Relaxed structures: Pt(001) on In2O3(110) (bixbyite structure)

The metal film is strained to fit the substrate, and the learned potential PET-MAD placed it. DFT then relaxed the substrate's upper half and the film's two nearest planes, with the rest of the film rigid.

The substrate's slab alone (32 In and 48 O atoms), relaxed in r2SCAN+rVV10:
80
Lattice="-2.9239 8.2699 0 -8.7716 0 0 0 0 31.9382" pbc="T T F"
O -2.297 0.1 5.5
O -5.029 2.054 5.558
O -9.108 2.392 5.707
O -2.67 5.756 5.714
In -7.103 1.827 5.794
In -10.227 4.133 5.922
In -7.319 8.248 5.914
O -6.766 6.178 6.046
O -9.488 8.102 6.023
In -4.64 6.4 6.093
In -1.639 1.166 7.237
O -9.19 5.175 7.426
O -6.83 2.932 7.524
O -2.481 3.176 7.482
In -10.438 6.943 7.495
In -4.596 2.817 7.577
O -4.889 4.915 7.729
O -3.724 7.526 7.733
O -3.763 0.78 7.808
In -7.096 5.075 7.827
O -9.633 8.266 9.02
O -0.692 1.842 9.082
In -10.03 3.982 9.168
O -6.516 6.555 9.336
In -7.315 2.078 9.428
O -2.23 5.849 9.417
In -4.37 6.202 9.388
In -4.593 0.147 9.639
O -5.168 2.296 9.661
O -7.938 4.162 9.713
In -10.425 7.364 10.9
O -2.061 3.374 11.035
O -4.986 4.893 11.02
O -3.862 7.481 11.066
In -1.264 1.314 11.177
In -7.112 5.449 11.177
O -3.351 0.905 11.279
O -7.818 1.244 11.336
O -8.345 7.261 11.34
In -4.188 2.961 11.419
O -8.082 4.238 12.645
In -4.191 6.061 12.721
O -10.743 6.225 12.682
O -5.414 1.909 12.915
In -4.379 0.001 12.972
In -1.461 4.125 12.992
O -6.278 6.359 13.011
O -0.935 2.024 13.232
In -7.494 2.2 13.239
O -3.612 4.016 13.294
In -7.519 5.303 14.493
O -3.33 1.015 14.608
O -3.884 7.039 14.588
O -8.353 7.38 14.648
In -10.433 6.954 14.708
In -4.576 2.824 14.766
O -7.808 0.797 14.923
O -6.688 3.379 14.934
O -9.631 4.886 14.935
In -1.243 0.892 14.988
O -3.714 4.145 16.221
O -6.505 6.028 16.187
In -7.09 8.144 16.315
O -9.409 2.448 16.478
O -5.148 1.718 16.621
In -7.274 2.081 16.639
In -4.378 6.211 16.571
O -11.019 6.461 16.749
O -2.056 0.005 16.906
In -1.641 4.295 16.88
In -4.598 3.344 18.049
In -1.233 1.372 18.214
O -6.707 3.37 18.191
In -7.084 5.436 18.195
O -7.791 7.514 18.23
O -8.035 0.693 18.341
In -9.831 7.216 18.275
O -9.208 5.19 18.39
O -2.602 2.869 18.511
O -4.944 5.438 18.485

The strained film alone (36 Pt atoms), relaxed in r2SCAN+rVV10:
36
Lattice="-2.9239 8.2699 0 -8.7716 0 0 0 0 31.9382" pbc="T T F"
Pt -7.447 0.311 20.908
Pt -4.848 1.23 20.908
Pt -2.249 2.149 20.908
Pt -8.422 3.068 20.908
Pt -5.823 3.987 20.908
Pt -3.224 4.906 20.908
Pt -9.396 5.824 20.908
Pt -6.798 6.743 20.908
Pt -4.199 7.662 20.908
Pt -3.061 0.312 22.741
Pt -0.462 1.231 22.741
Pt -6.634 2.15 22.741
Pt -4.035 3.069 22.741
Pt -1.436 3.988 22.741
Pt -7.609 4.907 22.741
Pt -5.01 5.826 22.741
Pt -2.411 6.745 22.741
Pt -8.584 7.663 22.741
Pt -7.445 0.315 24.591
Pt -4.846 1.234 24.591
Pt -2.247 2.153 24.591
Pt -8.42 3.072 24.591
Pt -5.821 3.99 24.591
Pt -3.222 4.909 24.591
Pt -9.394 5.828 24.591
Pt -6.795 6.747 24.591
Pt -4.196 7.666 24.591
Pt -3.059 0.315 26.554
Pt -0.46 1.234 26.554
Pt -6.633 2.153 26.554
Pt -4.034 3.072 26.554
Pt -1.435 3.99 26.554
Pt -7.607 4.909 26.554
Pt -5.008 5.828 26.554
Pt -2.409 6.747 26.554
Pt -8.582 7.666 26.554
